Relaxed structures: R3m MoS2(0001) on F-43m GaAs(111)B

7 cells of MoS2(0001) on 4 of GaAs(111)B, with [1-540] along [10-1]; the film is strained by −5.0% and −5.0% in the plane and +2.7% along its normal. The learned potential PET-MAD placed the film on the substrate, for up to three pairs of terminations. DFT then relaxed up to 6 Å on each side of the interface, with the rest of the substrate held and the rest of the film rigid, and the same atoms of each slab alone.

The interface (28 As, 28 Ga, 28 Mo and 56 S atoms), relaxed in r2SCAN+rVV10:
140
Lattice="7.9899 0 0 -3.9949 6.9194 0 0 0 60.48" pbc="T T F"
Ga 3.992 2.481 7.575
Ga -2.154 5.673 7.576
Ga 2.153 5.671 7.571
As -0.003 0.291 7.659
As -1.746 3.308 7.658
As 1.741 3.31 7.656
As 0 6.915 7.719
Ga 0.002 0.004 10.14
Ga -1.991 3.454 10.14
Ga 1.993 3.455 10.137
Ga 0.003 6.918 10.215
As 1.993 1.155 11.005
As 6.001 1.155 11.006
As 0.002 4.604 11.004
As 3.996 4.611 10.994
Ga 1.998 1.153 13.441
Ga 5.992 1.153 13.441
Ga 0 4.613 13.441
Ga 3.995 4.613 13.441
As 0 2.307 14.257
As 3.995 2.307 14.257
As -1.998 5.766 14.257
As 1.998 5.766 14.257
Ga 0 2.307 16.703
Ga 3.995 2.307 16.703
Ga -1.998 5.766 16.703
Ga 1.998 5.766 16.703
As 0 0 17.519
As 3.995 0 17.519
As -1.997 3.46 17.519
As 1.997 3.46 17.519
Ga 0 0 19.965
Ga 3.995 0 19.965
Ga -1.997 3.46 19.965
Ga 1.997 3.46 19.965
As 1.998 1.153 20.781
As 5.992 1.153 20.781
As 0 4.613 20.781
As 3.995 4.613 20.781
Ga 1.998 1.153 23.227
Ga 5.992 1.153 23.227
Ga 0 4.613 23.227
Ga 3.995 4.613 23.227
As -0.01 2.313 23.972
As 4.001 2.312 23.976
As -1.998 5.759 23.979
As 1.99 5.771 24.214
Ga -0.152 2.396 26.385
Ga 4.123 2.413 26.388
Ga -2.02 5.635 26.394
Ga 1.965 5.807 26.831
As 0.1 0.082 27.282
As 3.833 0.117 27.285
As 1.987 3.356 27.251
As -2.009 3.483 27.536
Ga 1.939 1.217 28.512
S 6.578 0.288 30.873
S 1.458 1.281 30.922
S 4.309 2.268 30.868
S -0.825 3.26 30.88
S 2.023 4.253 30.884
S 4.874 5.23 30.87
S -0.253 6.203 30.889
Mo 4.874 0.617 32.491
Mo -0.273 1.609 32.494
Mo 2.605 2.609 32.497
Mo 5.451 3.585 32.483
Mo 0.316 4.567 32.506
Mo 3.166 5.566 32.492
Mo -1.965 6.536 32.496
S 6.585 0.291 34.102
S 1.452 1.278 34.096
S 4.311 2.269 34.1
S -0.836 3.252 34.106
S 2.03 4.247 34.11
S 4.877 5.228 34.1
S -0.26 6.22 34.108
S 3.158 0.955 37.275
S 6.011 1.944 37.275
S 0.875 2.932 37.275
S 3.728 3.921 37.275
S -1.408 4.909 37.275
S 1.446 5.897 37.275
S -3.691 6.886 37.275
Mo 6.583 0.297 38.878
Mo 1.447 1.285 38.878
Mo 4.3 2.274 38.878
Mo -0.836 3.262 38.878
Mo 2.017 4.251 38.878
Mo 4.871 5.239 38.878
Mo -0.265 6.228 38.878
S 3.159 0.956 40.482
S 6.012 1.945 40.482
S 0.876 2.933 40.482
S 3.73 3.922 40.482
S -1.407 4.91 40.482
S 1.447 5.899 40.482
S -3.69 6.887 40.482
S 4.87 0.626 43.644
S -0.266 1.614 43.644
S 2.587 2.603 43.644
S 5.441 3.591 43.644
S 0.304 4.58 43.644
S 3.158 5.568 43.644
S -1.978 6.556 43.644
Mo 3.159 0.956 45.247
Mo 6.012 1.944 45.247
Mo 0.876 2.933 45.247
Mo 3.729 3.921 45.247
Mo -1.407 4.91 45.247
Mo 1.447 5.898 45.247
Mo -3.69 6.887 45.247
S 4.871 0.627 46.851
S -0.265 1.615 46.851
S 2.588 2.604 46.851
S 5.442 3.592 46.851
S 0.305 4.581 46.851
S 3.159 5.569 46.851
S -1.978 6.558 46.851
S 6.572 0.288 49.9
S 1.435 1.277 49.9
S 4.289 2.266 49.9
S -0.848 3.254 49.9
S 2.006 4.242 49.9
S 4.859 5.231 49.9
S -0.277 6.219 49.9
Mo 4.861 0.617 51.504
Mo -0.275 1.606 51.504
Mo 2.579 2.594 51.504
Mo 5.432 3.583 51.504
Mo 0.296 4.571 51.504
Mo 3.149 5.56 51.504
Mo -1.987 6.548 51.504
S 6.573 0.289 53.111
S 1.437 1.278 53.111
S 4.29 2.266 53.111
S -0.846 3.255 53.111
S 2.007 4.243 53.111
S 4.861 5.231 53.111
S -0.276 6.22 53.111

The strained slab of R3m MoS2(0001) alone (28 Mo and 56 S atoms), relaxed in r2SCAN+rVV10:
84
Lattice="7.9899 0 0 -3.9949 6.9194 0 0 0 35.84" pbc="T T F"
S 6.542 0.29 6.828
S 1.405 1.279 6.828
S 4.259 2.268 6.828
S -0.877 3.256 6.828
S 1.976 4.245 6.828
S 4.829 5.233 6.828
S -0.307 6.221 6.828
Mo 4.831 0.62 8.437
Mo -0.305 1.609 8.437
Mo 2.548 2.597 8.437
Mo 5.402 3.586 8.437
Mo 0.266 4.574 8.437
Mo 3.119 5.563 8.437
Mo -2.017 6.551 8.437
S 6.542 0.291 10.045
S 1.406 1.279 10.045
S 4.259 2.268 10.045
S -0.877 3.256 10.045
S 1.977 4.245 10.045
S 4.83 5.233 10.045
S -0.307 6.222 10.045
S 3.116 0.946 13.133
S 5.969 1.934 13.133
S 0.833 2.923 13.133
S 3.686 3.911 13.133
S -1.45 4.9 13.133
S 1.403 5.888 13.133
S -3.733 6.877 13.133
Mo 6.541 0.288 14.736
Mo 1.404 1.276 14.736
Mo 4.258 2.265 14.736
Mo -0.878 3.253 14.736
Mo 1.975 4.242 14.736
Mo 4.829 5.23 14.736
Mo -0.308 6.219 14.736
S 3.117 0.947 16.34
S 5.97 1.935 16.34
S 0.834 2.924 16.34
S 3.687 3.912 16.34
S -1.449 4.901 16.34
S 1.405 5.889 16.34
S -3.732 6.878 16.34
S 4.828 0.616 19.501
S -0.309 1.605 19.501
S 2.545 2.593 19.501
S 5.399 3.582 19.501
S 0.262 4.57 19.501
S 3.116 5.559 19.501
S -2.021 6.547 19.501
Mo 3.117 0.947 21.104
Mo 5.97 1.935 21.104
Mo 0.834 2.924 21.104
Mo 3.687 3.912 21.104
Mo -1.449 4.901 21.104
Mo 1.404 5.889 21.104
Mo -3.732 6.878 21.104
S 4.829 0.617 22.708
S -0.308 1.606 22.708
S 2.546 2.594 22.708
S 5.399 3.583 22.708
S 0.263 4.571 22.708
S 3.117 5.56 22.708
S -2.02 6.548 22.708
S 6.529 0.279 25.758
S 1.393 1.268 25.758
S 4.247 2.256 25.758
S -0.89 3.245 25.758
S 1.964 4.233 25.758
S 4.817 5.222 25.758
S -0.319 6.21 25.758
Mo 4.819 0.608 27.361
Mo -0.317 1.597 27.361
Mo 2.536 2.585 27.361
Mo 5.39 3.574 27.361
Mo 0.253 4.562 27.361
Mo 3.107 5.55 27.361
Mo -2.029 6.539 27.361
S 6.531 0.28 28.968
S 1.394 1.268 28.968
S 4.248 2.257 28.968
S -0.888 3.245 28.968
S 1.965 4.234 28.968
S 4.819 5.222 28.968
S -0.318 6.211 28.968

The interface (28 As, 28 Ga, 28 Mo and 56 S atoms), relaxed in r2SCAN+rVV10:
140
Lattice="7.9899 0 0 -3.9949 6.9194 0 0 0 61.44" pbc="T T F"
As -2.003 5.761 6.848
Ga -2.003 3.704 8.406
Ga -3.782 6.794 8.414
Ga -0.223 6.79 8.416
As 5.984 1.148 8.935
Ga 1.994 3.463 9.289
As 1.994 1.129 9.554
As -0.03 4.619 9.554
As 4.017 4.624 9.557
Ga 5.992 1.155 11.652
Ga 1.997 1.166 11.976
Ga 0.011 4.606 11.976
Ga 3.985 4.607 11.979
As 0 2.307 12.71
As 3.995 2.307 12.71
As -1.998 5.766 12.71
As 1.998 5.766 12.71
Ga 0 2.307 15.156
Ga 3.995 2.307 15.156
Ga -1.998 5.766 15.156
Ga 1.998 5.766 15.156
As 0 0 15.972
As 3.995 0 15.972
As -1.997 3.46 15.972
As 1.997 3.46 15.972
Ga 0 0 18.418
Ga 3.995 0 18.418
Ga -1.997 3.46 18.418
Ga 1.997 3.46 18.418
As 1.998 1.153 19.234
As 5.992 1.153 19.234
As 0 4.613 19.234
As 3.995 4.613 19.234
Ga 1.998 1.153 21.68
Ga 5.992 1.153 21.68
Ga 0 4.613 21.68
Ga 3.995 4.613 21.68
As 0 2.307 22.495
As 3.995 2.307 22.495
As -1.998 5.766 22.495
As 1.998 5.766 22.495
Ga 0.005 2.289 24.939
Ga -2.003 5.783 24.94
Ga 2.02 5.787 24.939
Ga 3.998 2.314 24.964
As 0.01 0.004 25.726
As -1.957 3.484 25.762
As 1.965 3.49 25.762
As 0.009 6.891 25.777
Ga 2.466 3.207 28.137
Ga 5.547 3.205 28.145
Ga 0.022 0.002 28.152
Ga 4.011 0.541 28.163
As 1.94 1.139 29.231
As 6.09 1.128 29.226
As 3.999 4.691 29.23
S 4.87 0.739 32.491
S -0.257 1.728 32.482
S 2.599 2.72 32.481
S 5.452 3.703 32.482
S 0.313 4.696 32.478
S 3.163 5.688 32.488
S -1.971 6.665 32.489
Mo 0.314 0.082 34.095
Mo 3.163 1.07 34.096
Mo 6.02 2.056 34.093
Mo 0.886 3.047 34.091
Mo 3.74 4.037 34.092
Mo -1.398 5.02 34.096
Mo 1.453 6.012 34.096
S 4.876 0.741 35.705
S -0.257 1.73 35.702
S 2.596 2.72 35.702
S 5.449 3.703 35.703
S 0.314 4.692 35.703
S 3.167 5.683 35.704
S -1.971 6.67 35.706
S 6.589 0.414 38.856
S 1.453 1.402 38.856
S 4.306 2.391 38.856
S -0.83 3.379 38.856
S 2.023 4.368 38.856
S 4.877 5.356 38.856
S -0.26 6.345 38.856
Mo 4.878 0.744 40.459
Mo -0.259 1.733 40.459
Mo 2.595 2.721 40.459
Mo 5.448 3.709 40.459
Mo 0.312 4.698 40.459
Mo 3.166 5.686 40.459
Mo -1.971 6.675 40.459
S 6.59 0.415 42.063
S 1.453 1.403 42.063
S 4.307 2.392 42.063
S -0.829 3.38 42.063
S 2.024 4.369 42.063
S 4.878 5.357 42.063
S -0.259 6.346 42.063
S 0.311 0.084 45.225
S 3.165 1.073 45.225
S 6.018 2.061 45.225
S 0.882 3.05 45.225
S 3.735 4.038 45.225
S -1.401 5.027 45.225
S 1.453 6.015 45.225
Mo 6.59 0.415 46.828
Mo 1.453 1.403 46.828
Mo 4.307 2.392 46.828
Mo -0.829 3.38 46.828
Mo 2.024 4.368 46.828
Mo 4.878 5.357 46.828
Mo -0.259 6.345 46.828
S 0.312 0.085 48.432
S 3.166 1.074 48.432
S 6.019 2.062 48.432
S 0.883 3.051 48.432
S 3.736 4.039 48.432
S -1.4 5.028 48.432
S 1.454 6.016 48.432
S 4.866 0.736 51.481
S -0.27 1.724 51.481
S 2.583 2.712 51.481
S 5.437 3.701 51.481
S 0.301 4.69 51.481
S 3.154 5.678 51.481
S -1.982 6.667 51.481
Mo 0.302 0.076 53.085
Mo 3.156 1.064 53.085
Mo 6.01 2.053 53.085
Mo 0.873 3.041 53.085
Mo 3.727 4.03 53.085
Mo -1.41 5.018 53.085
Mo 1.444 6.007 53.085
S 4.868 0.736 54.692
S -0.269 1.725 54.692
S 2.585 2.713 54.692
S 5.438 3.702 54.692
S 0.302 4.69 54.692
S 3.156 5.679 54.692
S -1.981 6.667 54.692
